Relaxed structures: amorphous Si75Zr10Al9B6 oxide

A learned potential made each cell by melting and quenching, and DFT then relaxed it at 0 K.

A cell of the glass, with its volume free (Al4B2O67Si26Zr3), relaxed in r2SCAN+rVV10:
102
Lattice="11.5109 0 0 0 11.5109 0 0 0 11.5109" pbc="T T T"
O 6.573 10.754 0.035
O 4.888 7.305 0.139
Al 10.917 7.807 0.097
O 9.012 0.294 0.159
O 7.941 3 0.341
Al 3.271 6.527 0.428
O 11.054 9.447 0.71
Zr 5.382 9.423 0.843
O 3.646 4.953 1.006
Si 0.153 10.85 0.994
O 3.411 9.847 1.151
O 11.401 6.604 1.264
B 9.244 0.403 1.472
O 2.394 7.19 1.781
O 10.56 0.216 1.967
O 5.524 1.393 1.995
O 6.673 8.4 1.979
O 1.379 10.755 2.049
Zr 7.162 2.753 2.113
B 2.498 10.013 2.09
O 5.859 4.222 2.285
Si 4.273 4.539 2.399
Si 0.988 6.666 2.405
O 8.41 0.692 2.511
O 3.611 3.101 2.872
O 5.288 10.135 2.993
Si 4.602 1.889 3.175
O 1.126 5.291 3.302
O 8.371 3.456 3.481
O 0.635 7.862 3.506
Si 6.178 8.793 3.451
O 2.764 9.596 3.478
O 3.959 5.49 3.685
Al 9.696 0.316 3.779
O 3.431 0.872 3.948
O 5.2 7.7 4.107
Al 4.055 10.654 4.125
O 5.685 2.126 4.401
Si 1.739 8.582 4.4
O 1.469 2.91 4.517
O 10.091 10.306 4.496
O 10.662 4.157 4.576
Si 0.733 4.391 4.587
O 7.218 9.246 4.568
Si 4.125 6.674 4.745
O 9.77 1.692 4.78
Si 9.339 3.254 4.752
O 2.776 7.54 5.039
Si 2.517 1.875 5.128
O 1.04 9.629 5.38
O 4.666 10.459 5.661
Si 11.008 10.004 5.796
O 3.697 2.597 5.949
Si 5.305 2.345 5.985
O 1.146 5.08 6.005
O 1.846 0.754 6.051
O 8.602 3.783 6.117
O 4.586 6.063 6.179
O 8.518 7.923 6.232
Si 7.248 8.898 6.155
O 6.032 3.592 6.614
O 10.968 11.406 6.592
O 5.718 1.061 6.843
O 5.991 8.101 6.788
O 10.687 8.887 6.908
O 7.021 10.326 6.932
Si 5.507 10.975 6.93
Si 7.434 4.197 7.149
O 10.564 6.257 7.09
Si 0.656 0.746 7.182
O 7.031 5.767 7.277
Si 5.648 6.607 7.273
Si 9.735 7.638 7.267
Si 0.559 5.684 7.402
O 0.236 2.269 7.493
O 1.499 6.874 7.941
O 4.548 10.68 8.181
O 1.095 0.035 8.562
O 7.788 3.69 8.631
O 0.538 4.555 8.585
O 9.058 7.65 8.706
O 4.996 6.744 8.776
O 2.443 9.06 8.94
Si 0.319 3.004 8.959
Si 3.597 10.101 9.331
Si 1.694 7.641 9.378
O 7.668 0.816 9.607
O 1.536 2.247 9.796
O 10.467 2.746 9.779
Si 1.586 0.618 9.999
Zr 8.519 2.561 10.036
O 8.539 9.84 9.989
Si 5.302 7.628 10.091
O 0.293 7.863 10.101
Si 8.465 8.211 10.086
O 6.879 7.874 10.174
O 4.69 9.193 10.183
O 3.031 11.381 10.187
O 2.687 6.823 10.346
Si 7.868 11.126 10.658
O 0.606 0.233 11.235
O 9.227 7.589 11.311

A cell of the glass, with its volume free (Al2B2O66Si26Zr4), relaxed in r2SCAN+rVV10:
100
Lattice="11.2889 0 0 0 11.2889 0 0 0 11.2889" pbc="T T T"
O 2.835 2.177 0.156
O 7.657 0.087 0.28
Si 4.257 2.964 0.326
Si 4.137 5.945 0.251
O 7.759 2.736 0.446
O 3.165 9.591 0.742
O 8.73 6.205 0.829
O 4.088 4.471 0.921
O 8.359 8.858 1.047
O 5.347 2.308 1.322
O 1.303 5.261 1.316
O 4.151 7.193 1.284
Si 6.861 2.689 1.817
Si 8.772 7.488 1.772
Si 3.214 8.422 1.85
O 1.776 7.705 2.141
O 7.033 4.116 2.584
Si 1.679 6.142 2.608
O 10.128 7.666 2.652
O 7.344 1.534 2.825
O 7.617 7.327 3.059
O 3.712 9.058 3.248
O 3.057 5.751 3.32
O 6.672 9.838 3.281
O 4.432 1.018 3.581
O 0.491 5.89 3.645
Zr 6.254 0.43 4.02
Si 10.667 6.988 4.032
Si 7.39 8.661 4.047
Zr 7.289 5.319 4.082
O 4.219 3.616 4.176
Si 3.993 5.172 4.488
O 5.465 5.849 4.468
O 9.41 6.064 4.58
O 8.85 9.151 4.644
Si 3.337 9.539 4.746
Si 4.372 2.139 4.788
O 2.398 10.836 4.879
O 11.28 7.843 5.233
O 5.827 1.838 5.443
O 6.585 8.212 5.436
O 4.779 10.085 5.376
O 2.679 8.385 5.627
O 8.029 4.501 5.746
O 3.12 1.931 5.784
O 3.269 5.438 5.899
O 7.233 10.65 5.942
Si 8.797 10.045 6.014
Si 2.355 0.564 6.15
Si 9.401 5.308 6.111
O 9.776 11.278 6.088
Si 6.021 9.539 6.239
O 0.82 0.875 6.36
Al 1.262 7.798 6.419
O 10.808 4.707 6.524
O 9.088 6.563 7.088
Si 10.735 0.768 7.16
O 8.932 9.136 7.337
O 10.232 2.234 7.476
Si 3.079 5.507 7.5
O 2.996 11.161 7.478
O 2.226 6.938 7.742
O 5.732 9.612 7.794
Si 9.658 7.815 7.931
O 0.034 7.994 7.855
O 2.036 4.45 8.031
Zr 0.175 3.631 8.203
O 4.559 5.467 8.184
O 4.604 1.327 8.468
O 10.867 11.193 8.544
B 3.648 0.362 8.58
O 6.354 7.339 8.623
O 1.458 2.035 8.891
O 7.189 4.981 9.143
Si 5.848 5.864 9.079
Al 1.213 7.479 9.169
Si 6.034 8.813 9.18
O 10.011 4.403 9.346
B 5.407 1.949 9.383
O 9.266 7.485 9.45
O 6.691 1.518 9.565
O 2.005 8.83 9.816
O 3.42 11.098 9.827
O 9.304 1.432 10.044
O 4.68 8.834 10.047
O 7.3 9.408 9.97
Si 10.502 0.321 10.074
O 4.915 3.006 10.124
Zr 8.82 5.652 10.11
O 0.402 6.324 10.207
Si 3.273 9.59 10.404
Si 1.503 2.15 10.486
O 0.968 3.747 10.594
O 2.809 5.922 10.573
O 5.446 6.063 10.642
Si 7.839 1.472 10.709
O 9.842 10.253 10.711
O 0.43 0.983 10.964
Si 1.342 5.279 10.999
Si 8.297 9.941 11.138

A cell of the glass, with its volume free (Al4B2O67Si26Zr3), relaxed in r2SCAN+rVV10:
102
Lattice="11.767 0 0 0 11.767 0 0 0 11.767" pbc="T T T"
O 7.744 4.52 0.127
O 7.949 1.364 0.208
O 10.862 5.761 0.228
Si 6.346 1.189 0.343
O 10.707 2.833 0.425
O 6.036 11.331 0.491
O 5.274 8.996 0.551
Si 4.591 10.427 0.714
O 1.696 6.026 0.978
O 8.166 9.523 1.046
Zr 9.394 4.85 1.09
O 10.062 11.329 1.311
Zr 9.518 1.411 1.371
O 5.858 1.975 1.693
Si 9.368 9.979 1.98
O 10.403 8.74 2.138
O 3.891 10.652 2.133
O 9.134 6.378 2.219
O 9.27 3.376 2.541
Zr 1.776 6.688 2.813
Si 10.153 7.389 2.992
O 2.799 8.352 3.002
O 7.867 1.067 3.051
Si 6.463 1.892 3.189
O 11.648 6.808 3.184
Si 3.614 9.685 3.419
O 10.314 1.329 3.548
O 8.98 10.384 3.493
Si 10.125 2.921 3.83
O 6.795 3.355 3.86
O 11.457 3.769 3.893
Al 8.985 0.169 4.14
O 5.425 1.096 4.138
O 1.987 5.169 4.065
O 5.023 9.329 4.114
O 9.399 7.52 4.413
O 2.629 10.592 4.355
B 8.162 7 4.699
O 8.049 5.584 4.795
O 7.112 7.82 4.805
Si 0.85 4.402 4.883
Si 7.574 4.098 5.074
O 9.08 3.095 5.202
Si 5.725 8.488 5.348
O 1.504 3.135 5.628
Si 5.118 1.175 5.729
O 8.995 0.501 5.819
O 11.758 5.372 5.847
O 4.758 7.31 5.797
Si 2.554 11.097 5.871
O 4.552 2.653 6.035
O 1.469 0.511 6.053
O 4.047 11.743 6.214
Si 9.506 1.837 6.473
O 11.106 1.983 6.476
O 6.816 3.892 6.459
O 6.036 9.564 6.508
O 6.324 0.663 6.644
Si 0.971 1.952 6.576
O 2.323 9.876 6.858
O 9.962 7.059 7.014
Si 5.294 3.666 7.094
Si 10.886 5.732 7.136
Al 5.588 10.983 7.316
O 4.526 5.007 7.365
Al 4.377 6.75 7.398
O 9.845 4.535 7.479
O 2.773 7.35 7.707
O 8.853 2.239 7.869
O 1.467 2.307 8.057
Si 2.193 8.775 8.063
B 9.335 7.509 8.179
O 8.003 7.649 8.159
O 5.454 2.761 8.434
O 0.1 5.972 8.393
O 0.603 8.636 8.397
O 5.424 7.471 8.581
Si 9.24 3.617 8.663
O 4.948 11.043 8.899
Si 11.728 7.394 9.189
O 2.546 0.296 9.254
O 7.927 4.241 9.326
Si 6.81 7.74 9.29
O 10.114 7.691 9.312
O 2.885 9.449 9.36
Si 2.069 1.807 9.478
O 10.414 3.309 9.719
Si 3.563 10.866 9.686
Si 4.912 2.919 9.94
O 3.294 2.758 9.975
O 7.02 9.113 10.108
O 7.077 6.518 10.371
O 0.799 1.85 10.505
O 5.502 4.331 10.492
Si 7.018 4.928 10.505
O 0.745 7.128 10.574
O 5.536 1.73 10.849
Si 11.588 3.102 10.817
O 0.836 4.364 10.867
O 3.652 10.971 11.305
Si 0.644 5.837 11.541
Al 6.854 9.485 11.761

A cell of the glass, with its volume free (Al2B2O66Si26Zr4), relaxed in r2SCAN+rVV10:
100
Lattice="11.3456 0 0 0 11.3456 0 0 0 11.3456" pbc="T T T"
O 2.163 3.753 0.37
O 0.362 1.497 0.534
O 11.274 7.328 0.489
Si 8.721 9.793 0.514
O 7.183 10.202 0.748
O 6.594 4.144 0.769
Si 3.757 7.252 0.864
O 4.92 6.158 1.107
O 2.347 6.615 1.254
O 2.762 1.714 1.518
O 4.774 0.112 1.708
Si 2.808 3.399 1.776
Si 5.574 4.853 1.798
Si 0.836 6.979 1.802
O 4.113 8.536 1.861
O 9.3 9.28 1.947
O 4.413 3.687 2.018
Zr 5.791 9.838 2.18
Si 3.51 0.643 2.558
O 0.162 5.781 2.602
O 1.076 8.294 2.733
O 7.002 8.387 2.898
O 2.554 10.761 2.998
O 2.13 3.867 3.106
O 6.171 4.809 3.272
Si 8.342 9.177 3.272
Zr 2.802 8.797 3.495
O 7.718 10.707 3.647
O 4.053 1.648 3.707
Al 0.653 4.521 3.652
O 6.96 1.924 4.004
O 3.25 6.809 3.999
O 9.657 1.032 4.106
Zr 5.301 3.136 4.056
O 4.822 9.936 4.11
O 11.005 3.265 4.189
Si 8.059 0.81 4.416
O 9.12 8.516 4.487
Si 10.815 1.878 4.926
O 4.033 4.33 5.082
Si 3.138 5.646 5.109
O 1.397 5.329 5.18
O 0.857 1.05 5.257
O 10.315 6.397 5.378
Si 4.301 10.279 5.596
O 3.311 0.171 5.741
Si 9.154 7.495 5.728
O 3.241 8.974 5.748
O 7.947 0.738 6.052
Si 0.374 6.263 6.145
O 7.747 6.747 6.081
O 1.123 7.698 6.291
Si 1.968 0.771 6.42
O 10.182 2.145 6.397
O 3.338 6.383 6.562
O 5.427 10.337 6.717
Si 2.665 7.833 6.793
O 9.608 8.372 6.989
Si 9.02 1.306 7.137
O 2.444 2.125 7.149
Si 6.831 6.681 7.424
O 6.044 5.254 7.489
O 5.767 7.903 7.483
O 1.49 10.989 7.502
O 0.121 5.606 7.564
O 9.648 0.034 7.892
Si 5.91 9.462 8
O 4.417 3.577 8.142
O 8.44 2.394 8.195
O 2.831 8.243 8.307
B 5.342 4.532 8.45
O 7.375 9.839 8.443
Si 2.953 2.898 8.486
Zr 9.387 9.563 8.5
O 1.942 4.142 8.666
O 7.84 6.977 8.684
Si 0.515 4.801 8.906
O 11.325 9.351 9.037
Si 1.027 10.566 9.008
O 10.675 3.726 9.16
O 4.844 9.684 9.204
Si 9.225 3.061 9.453
O 0.29 0.519 9.638
Si 3.433 9.012 9.598
O 2.828 1.925 9.766
O 5.647 4.789 9.768
O 2.33 10.149 9.94
O 8.217 4.171 10.02
O 0.751 5.838 10.142
O 9.895 6.486 10.092
Si 8.428 7.106 10.18
O 9.464 1.903 10.537
O 8.702 8.677 10.593
Si 6.948 4.833 10.72
B 11.114 6.579 10.712
O 3.73 7.903 10.737
Si 10.638 0.853 10.89
O 7.392 6.363 11.14
Al 1.893 2.062 11.231
O 9.778 10.853 11.249

A cell of the glass, with its volume free (Al4B2O65Si25Zr3), relaxed in r2SCAN+rVV10:
99
Lattice="11.3529 0 0 0 11.3529 0 0 0 11.3529" pbc="T T T"
O 1.931 9.624 0.328
Si 1.551 11.24 0.414
Zr 9.559 11.346 0.516
O 5.142 4.569 0.624
O 11.109 8.201 0.828
Si 8.14 2.991 0.952
O 9.635 3.637 1.021
O 8.263 1.399 1.096
Si 10.407 5.052 1.084
Si 1.311 8.435 1.241
O 1.993 6.959 1.259
O 9.451 6.201 1.725
O 1.689 0.305 1.955
O 7.22 3.742 2.025
O 0.353 4.973 1.989
Si 5.918 4.727 2.056
O 6.336 6.29 2.117
O 2.801 4.507 2.247
Si 1.767 5.704 2.342
O 10.077 10.906 2.3
O 1.478 8.999 2.805
O 5.514 8.645 3.025
Si 9.415 6.928 3.199
O 3.86 1.976 3.311
Si 6.496 7.391 3.274
O 8.06 7.817 3.29
O 5.178 4.371 3.419
Al 1.577 10.699 3.382
Al 3.603 3.692 3.533
O 10.65 7.816 3.645
Si 10.111 0.179 3.785
O 1.711 6.361 3.809
O 10.097 1.822 3.916
O 3.35 10.79 3.971
O 5.721 0.038 4.099
Al 4.821 9.714 4.129
Al 0.949 7.866 4.158
Si 4.203 0.836 4.302
O 9.298 5.645 4.26
O 0.171 11.009 4.393
O 8.582 11.135 4.363
O 6.157 6.779 4.752
Si 7.19 0.408 4.902
O 7.205 2.023 4.936
O 2.904 3.767 5.155
Zr 9.052 2.705 5.311
O 1.804 8.716 5.433
B 9.888 5.509 5.49
O 4.958 9.374 5.762
O 4.036 1.15 5.881
O 10.716 6.479 6.005
O 9.667 4.37 6.183
Si 5.648 6.357 6.191
O 4.087 5.876 6.255
O 6.973 11.132 6.357
Si 3.261 4.517 6.486
O 9.332 1.467 6.786
O 6.494 5.102 6.779
Si 2.007 8.727 7.027
O 4.586 3.404 7.233
O 5.808 7.501 7.317
Si 5.003 8.898 7.278
Si 4.203 1.736 7.36
Si 11.077 7.086 7.446
O 10.318 8.53 7.527
O 1.325 7.336 7.574
O 2.181 4.588 7.657
O 3.46 8.75 7.713
O 1.174 9.967 7.688
Si 6.531 11.261 7.895
Si 5.992 4.154 7.971
O 5.492 1.138 8.081
Si 9.262 0.935 8.297
O 2.907 1.594 8.279
O 7.272 3.222 8.254
O 5.771 9.905 8.293
Si 11.09 9.723 8.379
O 10.351 11.138 8.512
O 10.926 6.006 8.664
O 7.849 0.243 8.753
O 9.441 2.199 9.319
O 5.393 4.801 9.309
O 8.982 4.9 9.439
Si 8.363 3.44 9.472
Zr 1.358 4.891 9.471
B 9.951 5.866 9.826
O 11.237 9.029 9.819
Si 2.677 2.001 9.866
O 1.385 2.995 9.903
O 3.996 2.837 10.327
O 9.447 7.111 10.264
O 3.038 5.282 10.38
Si 4.403 4.399 10.576
O 2.554 0.681 10.76
O 7.519 3.255 10.826
O 10.936 5.32 10.87
Si 10.147 8.427 10.881
O 0.047 0.22 11.241
O 9.038 9.56 11.195

A cell of the glass, with its volume free (Al2B2O66Si26Zr4), relaxed in r2SCAN+rVV10:
100
Lattice="11.346 0 0 0 11.346 0 0 0 11.346" pbc="T T T"
O 1.499 8.075 0.069
O 9.956 2.954 0.229
O 2.695 4.515 0.255
O 7.39 3.687 0.466
O 10.283 7.565 0.586
O 4.09 9.847 0.623
O 8.831 11.152 0.796
Al 7.333 10.298 0.927
Si 6.671 5.073 0.997
Si 0.466 7.467 1.16
O 0.903 3.262 1.483
O 0.793 5.914 1.473
Si 1.775 4.622 1.554
O 5.945 11.329 1.615
Si 10.705 2.873 1.674
O 7.852 5.99 1.663
Zr 5.504 2.399 1.766
O 5.442 4.506 1.798
O 7.727 8.914 2.012
Si 4.725 10.262 2.055
Si 9.527 0.117 2.216
O 10.595 1.348 2.186
O 0.696 8.346 2.488
O 10.03 4.002 2.625
O 3.836 2.334 2.721
O 2.679 4.691 2.901
O 5.398 9.055 2.947
O 10.23 10.16 2.852
O 3.693 10.887 3.125
O 8.316 0.569 3.192
O 6.96 2.482 3.154
Zr 9.197 5.691 3.158
Si 6.921 8.697 3.41
Si 10.832 8.816 3.473
O 9.879 7.499 3.569
B 7.981 1.803 3.713
Si 2.977 3.298 3.702
O 6.966 7.172 4.004
O 1.531 2.815 4.164
O 7.467 9.551 4.677
Si 3.334 10.595 4.685
O 8.71 2.269 4.78
O 8.303 5.155 4.768
O 2.624 9.138 4.855
O 0.008 9.134 4.963
O 3.908 3.341 5.052
O 2.335 0.38 5.179
Si 7.244 6.253 5.322
Al 1.329 1.711 5.431
O 9.292 11.182 5.649
O 4.605 10.524 5.69
O 5.877 5.565 5.829
Si 1.353 8.902 5.807
Si 9.527 1.407 5.896
O 11.088 1.686 5.979
Si 8.016 10.28 6.016
O 1.408 7.39 6.398
Si 3.945 2.798 6.557
O 7.905 6.937 6.614
O 6.864 11.224 6.643
O 4.769 1.474 6.906
O 2.318 2.467 6.949
O 1.339 9.971 7.046
Si 5.284 11.267 6.963
O 8.547 9.299 7.182
O 8.875 1.808 7.324
O 7.157 3.82 7.323
Si 5.903 4.826 7.271
O 4.519 4.004 7.448
O 10.362 7.33 7.439
O 0.587 5.135 7.509
Si 0.504 6.748 7.573
Si 8.822 7.786 7.636
O 9.74 4.285 7.692
Si 8.512 3.227 7.948
B 11.075 4.14 7.893
O 6.072 5.955 8.418
O 4.977 10.614 8.414
Si 1.672 2.28 8.495
O 0.24 3.01 8.501
Si 1.401 10.445 8.567
O 1.506 0.683 8.727
O 1.151 7.166 9.011
O 8.477 7.634 9.216
O 2.591 9.517 9.373
O 2.713 2.89 9.518
O 8.327 3.022 9.528
O 0.25 9.658 9.456
Si 5.312 6.145 9.821
O 4.574 7.56 9.864
Si 1.348 8.491 9.896
O 4.503 4.795 9.989
Zr 4.859 9.504 10.131
Si 3.634 3.614 10.649
O 9.081 5.33 10.68
Si 8.756 3.753 10.881
O 6.707 9.431 10.867
O 6.424 6.147 11.074
Zr 8.511 7.182 11.114
O 4.589 2.503 11.294
